Relaxed structures from a DFT study of interstitial Cd in Si (Fd-3m)

They can include metastable forms and reference structures, such as a clean host or a free molecule. Learned potentials proposed many of the starting structures, and made any amorphous part.

A periodic cell (CdSi256, charge +2), relaxed in HSE06:
257
Lattice="-10.8781 10.8781 10.8781 10.8781 -10.8781 10.8781 10.8781 10.8781 -10.8781" pbc="T T T"
Si 8.149 8.149 -5.43
Si 6.79 6.79 -4.071
Si 9.494 9.495 -4.051
Si 12.226 6.769 -4.05
Si 6.769 12.227 -4.05
Si 10.879 2.716 -2.718
Si 8.162 5.438 -2.719
Si 13.604 5.422 -2.703
Si 5.437 8.162 -2.718
Si 10.881 8.153 -2.703
Si 8.153 10.882 -2.702
Si 5.422 13.605 -2.703
Si 9.519 1.358 -1.36
Si 6.804 4.079 -1.36
Si 12.234 4.071 -1.352
Si 4.078 6.804 -1.36
Si 9.516 6.794 -1.352
Si 1.357 9.52 -1.36
Si 6.793 9.516 -1.352
Si 4.071 12.235 -1.352
Si 2.81 2.81 -0.091
Si 5.456 0.004 -0.006
Si 10.878 0 0
Si 8.164 2.721 -0.002
Si 13.595 2.716 0.004
Si 10.879 5.437 0.004
Si 5.456 5.456 -0.007
Si 2.721 8.165 -0.002
Si 8.162 8.163 0.002
Si 0 10.878 0
Si 5.436 10.88 0.004
Si 2.715 13.595 0.004
Si 17.648 1.384 1.336
Si 1.463 1.464 1.256
Si 1.383 17.649 1.336
Si 9.521 -1.359 1.36
Si 14.946 -1.36 1.359
Si 6.809 1.36 1.359
Si 12.234 1.359 1.36
Si 4.109 4.109 1.371
Si 9.519 4.079 1.361
Si 14.949 4.085 1.357
Si 1.36 6.81 1.359
Si 6.807 6.807 1.363
Si 12.236 6.8 1.361
Si -1.359 9.522 1.36
Si 4.078 9.52 1.362
Si 9.519 9.519 1.363
Si 1.358 12.235 1.36
Si 6.799 12.236 1.361
Si -1.36 14.947 1.359
Si 4.084 14.949 1.357
Si 5.456 -2.725 2.723
Si 10.878 -2.719 2.719
Cd 0 0 2.719
Si 2.806 0 2.719
Si 8.165 0 2.719
Si 13.59 0 2.719
Si 18.949 0 2.719
Si 5.456 2.725 2.716
Si 10.878 2.719 2.719
Si 16.299 2.725 2.723
Si 0 2.807 2.719
Si 8.162 5.442 2.718
Si 13.593 5.442 2.721
Si 2.725 5.457 2.716
Si 0 8.166 2.719
Si 5.441 8.163 2.718
Si 10.878 8.159 2.719
Si -2.72 10.878 2.719
Si 2.719 10.878 2.719
Si 8.159 10.878 2.719
Si 0 13.591 2.719
Si 5.441 13.594 2.721
Si 2.725 16.3 2.723
Si 0 18.949 2.719
Si 9.519 -4.079 4.077
Si 6.809 -1.36 4.079
Si 12.234 -1.359 4.078
Si 17.648 -1.383 4.103
Si 4.107 1.384 4.103
Si 9.521 1.359 4.078
Si 14.946 1.36 4.079
Si 1.383 4.108 4.103
Si 6.807 4.085 4.081
Si 12.236 4.079 4.077
Si -1.36 6.81 4.079
Si 4.084 6.807 4.081
Si 9.52 6.8 4.078
Si 1.358 9.522 4.078
Si 6.799 9.521 4.078
Si -1.359 12.235 4.078
Si 4.078 12.237 4.077
Si 1.36 14.947 4.079
Si -1.384 17.649 4.103
Si 1.463 -1.463 4.183
Si -1.464 1.463 4.182
Si 10.879 -5.437 5.435
Si 8.164 -2.721 5.44
Si 13.595 -2.715 5.435
Si 5.456 -0.003 5.444
Si 10.878 0 5.438
Si 16.299 0.004 5.444
Si 2.728 2.729 5.448
Si 8.161 2.716 5.435
Si 13.592 2.721 5.44
Si 5.44 5.441 5.435
Si 10.876 5.437 5.435
Si -0.004 5.457 5.444
Si -2.721 8.165 5.44
Si 2.715 8.161 5.435
Si 8.157 8.157 5.433
Si 0 10.878 5.438
Si 5.436 10.877 5.435
Si -2.716 13.595 5.435
Si 2.721 13.592 5.44
Si 0.003 16.3 5.444
Si 2.81 -2.81 5.529
Si 0 0 5.526
Si -2.81 2.81 5.529
Si 6.804 -4.079 6.798
Si 12.234 -4.071 6.791
Si 9.519 -1.358 6.798
Si 14.949 -1.362 6.804
Si 4.109 -1.348 6.828
Si 1.383 1.384 6.827
Si 6.807 1.362 6.804
Si 12.236 1.358 6.798
Si -1.349 4.109 6.828
Si 4.088 4.088 6.807
Si 9.521 4.071 6.79
Si 14.952 4.079 6.798
Si -4.079 6.804 6.798
Si 1.362 6.807 6.804
Si 6.799 6.799 6.793
Si 12.24 6.794 6.79
Si -1.358 9.52 6.798
Si 4.071 9.522 6.79
Si 9.518 9.518 6.788
Si -4.072 12.235 6.79
Si 1.357 12.237 6.798
Si 6.793 12.24 6.79
Si -1.363 14.95 6.804
Si 4.078 14.953 6.798
Si 13.604 -5.422 8.141
Si 8.151 5.422 8.141
Si 5.422 8.152 8.141
Si 10.874 8.153 8.141
Si 8.153 10.875 8.141
Si -5.422 13.605 8.141
Si 8.162 -5.438 8.157
Si 5.456 -2.726 8.176
Si 10.879 -2.715 8.156
Si 2.725 -0.003 8.176
Si 8.162 -0.001 8.161
Si 13.593 0.002 8.161
Si -0.004 2.725 8.176
Si 5.44 2.716 8.16
Si 10.876 2.716 8.156
Si 2.715 5.441 8.16
Si 13.594 5.438 8.157
Si -2.727 5.456 8.175
Si -5.438 8.162 8.157
Si -0.002 8.163 8.161
Si -2.716 10.88 8.156
Si 2.715 10.877 8.156
Si 5.437 13.594 8.157
Si 6.79 -6.79 9.509
Si 12.226 -6.769 9.488
Si 4.078 -4.079 9.523
Si 9.516 -4.071 9.513
Si 1.36 -1.36 9.529
Si 6.807 -1.356 9.526
Si -1.36 1.36 9.529
Si 4.084 1.362 9.526
Si 9.52 1.359 9.519
Si -4.079 4.079 9.523
Si 1.362 4.085 9.526
Si 6.799 4.074 9.519
Si 12.24 4.071 9.513
Si -6.791 6.79 9.509
Si -1.357 6.807 9.526
Si 4.074 6.8 9.519
Si 9.529 6.769 9.488
Si -4.072 9.516 9.513
Si 1.358 9.521 9.519
Si 6.769 9.53 9.488
Si -6.769 12.227 9.488
Si 4.071 12.24 9.513
Si 8.068 8.068 10.788
Si 8.149 -8.149 10.869
Si 5.437 -5.438 10.882
Si 10.881 -5.422 10.872
Si 2.721 -2.721 10.884
Si 8.162 -2.717 10.882
Si 0 0 10.885
Si 5.441 -0.001 10.882
Si -2.721 2.721 10.884
Si 2.715 2.716 10.881
Si 8.157 2.714 10.876
Si -5.438 5.438 10.882
Si -0.002 5.442 10.882
Si 5.422 5.422 10.871
Si 10.874 5.422 10.872
Si -8.15 8.149 10.869
Si -2.717 8.163 10.882
Si 2.713 8.157 10.876
Si 5.421 10.875 10.872
Si 9.414 9.415 12.134
Si 9.494 -6.77 12.214
Si 6.793 -4.071 12.235
Si 4.078 -1.358 12.239
Si 1.358 1.359 12.241
Si 6.799 1.359 12.24
Si -1.358 4.079 12.239
Si 4.071 4.071 12.241
Si -4.072 6.794 12.235
Si 1.358 6.8 12.24
Si 6.769 6.769 12.249
Si -6.771 9.495 12.214
Si 8.153 -5.421 13.601
Si 5.436 -2.715 13.599
Si 2.719 0 13.597
Si 0 2.719 13.597
Si 5.436 2.716 13.596
Si -2.716 5.437 13.599
Si 2.715 5.437 13.596
Si 8.153 5.422 13.594
Si 5.421 8.153 13.594
Si 6.769 -6.769 14.946
Si -6.769 6.769 14.946
Si 4.071 -4.071 14.954
Si 1.359 -1.359 14.954
Si 6.799 -1.358 14.955
Si -1.359 1.359 14.954
Si 4.078 1.358 14.956
Si -4.072 4.071 14.954
Si 1.357 4.079 14.956
Si 6.793 4.071 14.96
Si 4.071 6.794 14.96
Si 5.422 -5.422 16.324
Si 2.715 -2.715 16.314
Si 0 0 16.31
Si 5.441 0.002 16.313
Si -2.716 2.715 16.314
Si 2.721 2.721 16.311
Si -5.422 5.422 16.324
Si 5.437 5.438 16.313
Si 4.084 -1.362 17.669
Si 1.36 1.36 17.666
Si -1.363 4.085 17.669
Si 4.078 4.079 17.672
Si 2.725 0.004 19.019
Si 0.003 2.725 19.019
Si 1.383 -1.383 20.368
Si -1.384 1.384 20.368
Si -0.001 0 21.669

A periodic cell (CdSi256, charge +2), relaxed in DD-r2SCAN (8.5% exact exchange):
257
Lattice="-10.8755 10.8755 10.8755 10.8755 -10.8755 10.8755 10.8755 10.8755 -10.8755" pbc="T T T"
Si 8.147 8.147 -5.429
Si 6.788 6.789 -4.07
Si 9.492 9.493 -4.05
Si 12.224 6.768 -4.049
Si 6.768 12.224 -4.049
Si 8.16 5.437 -2.718
Si 13.601 5.421 -2.702
Si 5.436 8.16 -2.718
Si 10.879 8.151 -2.702
Si 8.151 10.879 -2.702
Si 5.421 13.602 -2.702
Si 9.517 1.358 -1.359
Si 6.802 4.078 -1.359
Si 12.231 4.07 -1.352
Si 4.078 6.802 -1.359
Si 9.513 6.792 -1.352
Si 1.357 9.517 -1.359
Si 6.792 9.514 -1.352
Si 4.07 12.232 -1.352
Si 2.807 2.807 -0.088
Si 10.875 0 0
Si 8.162 2.72 -0.002
Si 13.591 2.715 0.004
Si 10.877 5.436 0.004
Si 5.454 5.455 -0.007
Si 2.72 8.162 -0.002
Si 8.16 8.161 0.002
Si 0 10.876 0
Si 5.435 10.877 0.004
Si 2.715 13.592 0.004
Si 17.644 1.383 1.336
Si 1.461 1.461 1.257
Si 1.382 17.644 1.336
Si 9.519 -1.359 1.36
Si 14.943 -1.36 1.359
Si 6.808 1.36 1.359
Si 12.231 1.359 1.36
Si 4.107 4.108 1.37
Si 9.517 4.078 1.361
Si 14.945 4.083 1.357
Si 1.359 6.808 1.359
Si 6.805 6.805 1.363
Si 12.233 6.798 1.36
Si -1.359 9.519 1.36
Si 4.078 9.517 1.361
Si 9.517 9.517 1.362
Si 1.358 12.232 1.36
Si 6.797 12.233 1.36
Si -1.36 14.943 1.359
Si 4.083 14.946 1.357
Si 10.875 -2.719 2.719
Cd 0 0 2.719
Si 2.806 0 2.719
Si 8.163 0 2.719
Si 13.587 0 2.719
Si 18.945 0 2.719
Si 5.454 2.724 2.715
Si 10.875 2.718 2.719
Si 16.296 2.724 2.722
Si 0 2.806 2.719
Si 8.16 5.44 2.717
Si 13.59 5.44 2.72
Si 2.724 5.455 2.715
Si 0 8.163 2.719
Si 5.44 8.161 2.717
Si 10.875 8.157 2.719
Si -2.719 10.876 2.719
Si 2.718 10.876 2.719
Si 8.157 10.875 2.719
Si 0 13.588 2.719
Si 5.44 13.59 2.72
Si 2.724 16.296 2.722
Si 0 18.945 2.719
Si 9.517 -4.078 4.076
Si 6.808 -1.36 4.078
Si 12.231 -1.359 4.077
Si 17.644 -1.383 4.101
Si 4.106 1.383 4.101
Si 9.519 1.359 4.077
Si 14.943 1.36 4.078
Si 1.382 4.107 4.101
Si 6.805 4.083 4.08
Si 12.233 4.078 4.076
Si -1.36 6.808 4.078
Si 4.083 6.805 4.08
Si 9.518 6.798 4.077
Si -4.078 9.517 4.076
Si 1.358 9.519 4.077
Si 6.797 9.518 4.077
Si -1.359 12.232 4.077
Si 4.078 12.234 4.076
Si 1.359 14.943 4.078
Si -1.383 17.645 4.101
Si 1.461 -1.461 4.18
Si -1.462 1.461 4.18
Si 10.877 -5.436 5.433
Si 8.162 -2.72 5.439
Si 13.591 -2.715 5.433
Si 5.454 -0.004 5.443
Si 10.875 0 5.437
Si 16.296 0.004 5.443
Si 2.728 2.728 5.447
Si 8.159 2.715 5.433
Si 13.588 2.72 5.439
Si 5.439 5.439 5.434
Si 10.874 5.435 5.433
Si -0.004 5.455 5.443
Si -2.721 8.162 5.439
Si 2.715 8.159 5.433
Si 8.155 8.155 5.432
Si 0 10.876 5.437
Si 5.435 10.874 5.433
Si -2.715 13.592 5.433
Si 2.72 13.589 5.439
Si 0.003 16.296 5.443
Si 2.807 -2.807 5.526
Si 0 0 5.524
Si -2.807 2.807 5.526
Si 6.802 -4.078 6.797
Si 12.231 -4.07 6.789
Si 9.517 -1.358 6.796
Si 14.945 -1.362 6.802
Si 4.107 -1.349 6.826
Si 1.382 1.383 6.825
Si 6.805 1.362 6.802
Si 12.233 1.357 6.796
Si -1.349 4.108 6.826
Si 4.087 4.087 6.806
Si 9.519 4.07 6.789
Si 14.948 4.078 6.797
Si -4.078 6.802 6.797
Si 1.361 6.805 6.802
Si 6.797 6.797 6.792
Si 12.237 6.792 6.789
Si -1.358 9.517 6.796
Si 4.07 9.52 6.789
Si 9.516 9.516 6.786
Si -4.071 12.232 6.789
Si 1.357 12.234 6.796
Si 6.792 12.237 6.789
Si -1.362 14.946 6.802
Si 4.078 14.949 6.797
Si 13.601 -5.421 8.14
Si 8.149 5.421 8.14
Si 5.421 8.149 8.14
Si 10.872 8.151 8.139
Si 8.151 10.872 8.139
Si -5.421 13.602 8.14
Si 8.16 -5.437 8.155
Si 5.454 -2.726 8.173
Si 10.877 -2.715 8.154
Si 2.724 -0.004 8.173
Si 8.16 -0.001 8.159
Si 13.59 0.001 8.159
Si -0.004 2.725 8.173
Si 5.439 2.715 8.158
Si 10.874 2.715 8.154
Si 2.715 5.439 8.158
Si 13.59 5.436 8.155
Si -2.726 5.455 8.173
Si -5.437 8.16 8.155
Si -0.002 8.161 8.159
Si -2.715 10.877 8.154
Si 2.714 10.874 8.154
Si 0.001 13.59 8.159
Si 5.436 13.591 8.155
Si 6.788 -6.789 9.507
Si 12.224 -6.768 9.487
Si 4.078 -4.078 9.521
Si 9.513 -4.07 9.511
Si 1.359 -1.36 9.527
Si 6.805 -1.356 9.524
Si -1.36 1.36 9.527
Si 4.083 1.362 9.524
Si 9.518 1.358 9.516
Si -4.078 4.078 9.521
Si 1.361 4.083 9.524
Si 6.797 4.073 9.516
Si 12.237 4.07 9.511
Si -6.789 6.789 9.507
Si -1.356 6.805 9.524
Si 4.073 6.798 9.516
Si 9.526 6.768 9.487
Si -4.071 9.514 9.511
Si 1.358 9.518 9.516
Si 6.768 9.527 9.487
Si -6.768 12.224 9.487
Si 4.07 12.237 9.511
Si 8.068 8.068 10.787
Si 8.147 -8.147 10.866
Si 5.436 -5.437 10.879
Si 10.879 -5.421 10.87
Si 2.72 -2.72 10.881
Si 8.16 -2.716 10.879
Si 0 0 10.882
Si 5.44 -0.001 10.879
Si -2.721 2.72 10.881
Si 2.714 2.715 10.878
Si 8.155 2.713 10.874
Si -5.437 5.436 10.879
Si -0.002 5.44 10.879
Si 5.421 5.421 10.868
Si 10.872 5.421 10.87
Si -8.148 8.147 10.866
Si -2.717 8.161 10.879
Si 2.713 8.155 10.874
Si -5.421 10.879 10.87
Si 5.42 10.872 10.87
Si 9.414 9.414 12.133
Si 9.492 -6.769 12.211
Si 6.792 -4.07 12.232
Si 4.078 -1.358 12.236
Si 1.358 1.359 12.238
Si 6.797 1.358 12.237
Si -1.358 4.078 12.236
Si 4.07 4.07 12.238
Si -4.071 6.792 12.232
Si 1.358 6.798 12.237
Si 6.768 6.768 12.245
Si -6.769 9.493 12.211
Si 8.151 -5.421 13.598
Si 5.435 -2.715 13.596
Si 2.718 0 13.594
Si 0 2.719 13.594
Si 5.435 2.715 13.593
Si -2.715 5.436 13.596
Si 2.714 5.436 13.593
Si 8.151 5.421 13.591
Si -5.421 8.151 13.598
Si 5.42 8.151 13.591
Si 6.768 -6.768 14.943
Si -6.768 6.768 14.943
Si 4.07 -4.07 14.95
Si 1.358 -1.359 14.95
Si -1.359 1.359 14.95
Si 4.077 1.358 14.952
Si -4.071 4.07 14.95
Si 1.357 4.078 14.952
Si 6.792 4.07 14.956
Si 4.07 6.792 14.956
Si 5.421 -5.421 16.32
Si 2.715 -2.715 16.31
Si 0 0 16.306
Si 5.44 0.001 16.309
Si -2.715 2.715 16.31
Si 2.72 2.72 16.307
Si -5.421 5.421 16.32
Si 5.436 5.437 16.309
Si 4.083 -1.362 17.664
Si 1.359 1.36 17.662
Si -1.362 4.083 17.664
Si 4.078 4.078 17.667
Si 2.724 0.004 19.015
Si 0.003 2.724 19.015
Si 1.382 -1.383 20.363
Si -1.383 1.383 20.363
Si 0 0 21.664

A periodic cell (CdSi256, charge +2), relaxed in r2SCAN:
257
Lattice="-10.8885 10.8885 10.8885 10.8885 -10.8885 10.8885 10.8885 10.8885 -10.8885" pbc="T T T"
Si 8.156 8.157 -5.435
Si 6.795 6.797 -4.074
Si 12.238 6.776 -4.054
Si 9.503 9.504 -4.055
Si 6.775 12.239 -4.054
Si 10.889 2.718 -2.72
Si 8.169 5.443 -2.721
Si 13.617 5.427 -2.705
Si 5.442 8.17 -2.721
Si 10.891 8.161 -2.705
Si 8.16 10.892 -2.705
Si 5.427 13.618 -2.705
Si 9.528 1.359 -1.361
Si 6.809 4.083 -1.361
Si 12.245 4.075 -1.353
Si 4.082 6.811 -1.361
Si 9.524 6.8 -1.353
Si 6.799 9.525 -1.353
Si 4.074 12.246 -1.353
Si 2.81 2.811 -0.089
Si 5.46 0.004 -0.006
Si 10.887 0 0
Si 8.171 2.724 -0.002
Si 13.607 2.718 0.004
Si 10.889 5.442 0.004
Si 5.46 5.462 -0.007
Si 2.723 8.172 -0.001
Si 8.169 8.171 0.003
Si -0.001 10.888 0
Si 5.441 10.89 0.004
Si 2.717 13.608 0.004
Si 17.665 1.384 1.338
Si 1.462 1.463 1.259
Si 1.383 17.665 1.338
Si 9.53 -1.36 1.362
Si 14.96 -1.361 1.361
Si 6.815 1.361 1.361
Si 12.245 1.36 1.362
Si 4.111 4.113 1.372
Si 9.528 4.083 1.363
Si 14.963 4.088 1.359
Si 1.36 6.816 1.361
Si 6.812 6.813 1.365
Si 12.247 6.806 1.362
Si -1.361 9.531 1.362
Si 4.082 9.529 1.363
Si 9.527 9.528 1.364
Si 1.359 12.246 1.362
Si 6.805 12.248 1.362
Si -1.362 14.961 1.361
Si 4.088 14.963 1.358
Si 10.888 -2.722 2.722
Cd -0.001 0 2.722
Si 2.808 0 2.722
Si 8.172 0 2.722
Si 13.603 0 2.722
Si 18.967 0 2.722
Si 5.46 2.728 2.718
Si 10.887 2.722 2.722
Si 16.315 2.728 2.726
Si -0.001 2.809 2.722
Si 8.169 5.447 2.721
Si 13.605 5.446 2.724
Si 2.727 5.461 2.719
Si -0.001 8.173 2.722
Si 5.445 8.171 2.721
Si 10.887 8.167 2.722
Si -2.723 10.889 2.722
Si 2.721 10.889 2.722
Si 8.166 10.889 2.722
Si -0.001 13.604 2.722
Si 5.446 13.606 2.723
Si 2.727 16.316 2.726
Si -0.001 18.967 2.722
Si 9.528 -4.083 4.081
Si 6.815 -1.361 4.083
Si 12.245 -1.36 4.082
Si 17.665 -1.385 4.106
Si 4.111 1.384 4.106
Si 9.529 1.36 4.082
Si 14.96 1.361 4.083
Si 1.384 4.111 4.106
Si 6.812 4.088 4.086
Si 12.247 4.083 4.081
Si -1.362 6.816 4.083
Si 4.087 6.814 4.086
Si 9.528 6.806 4.082
Si 1.359 9.531 4.082
Si 6.805 9.529 4.082
Si -1.361 12.246 4.082
Si 4.082 12.248 4.081
Si 1.36 14.961 4.083
Si -1.386 17.665 4.106
Si 1.462 -1.464 4.185
Si -1.464 1.463 4.185
Si 10.889 -5.442 5.44
Si 8.171 -2.724 5.446
Si 13.607 -2.718 5.44
Si 5.46 -0.004 5.45
Si 10.887 0 5.444
Si 16.315 0.004 5.45
Si 8.168 2.718 5.44
Si 13.604 2.723 5.446
Si 5.444 5.446 5.441
Si 10.886 5.442 5.44
Si -0.004 5.461 5.45
Si -2.724 8.172 5.445
Si 2.717 8.169 5.44
Si 8.164 8.165 5.439
Si -0.001 10.889 5.444
Si 5.441 10.887 5.44
Si -2.719 13.608 5.44
Si 2.723 13.605 5.446
Si 0.002 16.316 5.45
Si 2.81 -2.811 5.533
Si -0.001 0 5.531
Si 2.731 2.731 5.453
Si -2.811 2.811 5.532
Si 6.81 -4.083 6.805
Si 12.245 -4.075 6.797
Si 4.112 -1.351 6.835
Si 9.528 -1.359 6.805
Si 14.963 -1.363 6.81
Si 1.384 1.384 6.833
Si 6.812 1.363 6.81
Si 12.247 1.359 6.805
Si -1.351 4.112 6.834
Si 4.091 4.092 6.814
Si 9.53 4.075 6.797
Si 14.966 4.083 6.805
Si -4.084 6.81 6.805
Si 1.363 6.813 6.81
Si 6.805 6.806 6.8
Si 12.251 6.8 6.797
Si -1.36 9.529 6.805
Si 4.074 9.531 6.797
Si 9.526 9.527 6.795
Si -4.076 12.246 6.797
Si 1.358 12.248 6.805
Si 6.799 12.252 6.797
Si -1.365 14.964 6.811
Si 4.082 14.967 6.805
Si 13.617 -5.427 8.149
Si 8.158 5.427 8.149
Si 5.426 8.159 8.149
Si 10.884 8.161 8.149
Si 8.16 10.885 8.149
Si -5.429 13.618 8.149
Si 8.169 -5.443 8.165
Si 5.46 -2.729 8.183
Si 10.889 -2.718 8.164
Si 2.727 -0.004 8.183
Si 8.169 -0.001 8.168
Si 13.605 0.001 8.168
Si -0.004 2.728 8.183
Si 5.445 2.718 8.168
Si 10.886 2.718 8.164
Si 2.718 5.445 8.167
Si 13.606 5.443 8.165
Si -2.73 5.461 8.183
Si -5.444 8.17 8.165
Si -0.002 8.171 8.168
Si -2.719 10.89 8.164
Si 2.717 10.887 8.164
Si 5.442 13.607 8.165
Si 6.795 -6.797 9.519
Si 12.238 -6.776 9.498
Si 4.082 -4.083 9.533
Si 9.524 -4.075 9.522
Si 1.36 -1.361 9.538
Si 6.812 -1.358 9.535
Si 12.247 -1.36 9.528
Si -1.362 1.361 9.538
Si 4.087 1.363 9.535
Si 9.528 1.36 9.528
Si -4.083 4.083 9.532
Si 1.363 4.088 9.535
Si 6.805 4.078 9.528
Si 12.251 4.075 9.522
Si -6.797 6.796 9.519
Si -1.358 6.813 9.535
Si 4.077 6.805 9.528
Si 9.537 6.776 9.498
Si -4.076 9.525 9.522
Si 1.359 9.529 9.528
Si 6.775 9.538 9.498
Si -6.777 12.239 9.498
Si 4.074 12.252 9.522
Si 8.077 8.078 10.8
Si 8.156 -8.157 10.879
Si 5.442 -5.443 10.892
Si 10.891 -5.427 10.883
Si 2.723 -2.724 10.894
Si 8.169 -2.719 10.892
Si -0.001 0 10.895
Si 5.445 -0.001 10.893
Si -2.724 2.723 10.894
Si 2.717 2.718 10.891
Si 8.164 2.716 10.887
Si -5.444 5.443 10.892
Si -0.002 5.446 10.892
Si 5.427 5.427 10.881
Si 10.884 5.427 10.883
Si -8.158 8.157 10.879
Si -2.72 8.17 10.892
Si 2.716 8.165 10.887
Si 5.426 10.885 10.883
Si 9.425 9.425 12.147
Si 9.503 -6.777 12.226
Si 6.799 -4.075 12.247
Si -4.076 6.8 12.247
Si -6.778 9.504 12.226
Si 4.082 -1.359 12.251
Si 1.359 1.36 12.253
Si 6.805 1.36 12.251
Si -1.36 4.083 12.251
Si 4.074 4.075 12.253
Si 1.359 6.806 12.251
Si 6.775 6.776 12.26
Si 8.16 -5.427 13.614
Si 5.441 -2.718 13.612
Si 2.721 0 13.611
Si -0.001 2.722 13.61
Si 5.441 2.718 13.609
Si -2.719 5.442 13.612
Si 2.717 5.442 13.609
Si 8.16 5.427 13.607
Si -5.428 8.161 13.614
Si 5.426 8.161 13.607
Si 6.775 -6.776 14.961
Si 4.074 -4.075 14.968
Si 1.359 -1.36 14.969
Si 6.805 -1.36 14.97
Si -1.361 1.36 14.968
Si 4.082 1.359 14.97
Si -4.076 4.075 14.968
Si 1.358 4.083 14.97
Si 6.799 4.075 14.974
Si -6.777 6.776 14.961
Si 4.074 6.8 14.974
Si 5.426 -5.427 16.34
Si 2.717 -2.718 16.33
Si -0.001 0 16.326
Si 5.445 0.001 16.329
Si -2.719 2.718 16.33
Si 2.722 2.724 16.327
Si -5.428 5.427 16.34
Si 5.442 5.443 16.329
Si 4.087 -1.364 17.686
Si 1.36 1.361 17.683
Si -1.365 4.089 17.686
Si 4.082 4.083 17.688
Si 2.727 0.004 19.038
Si 0.002 2.728 19.038
Si 1.384 -1.385 20.387
Si -1.385 1.384 20.388
Si -0.001 0 21.69
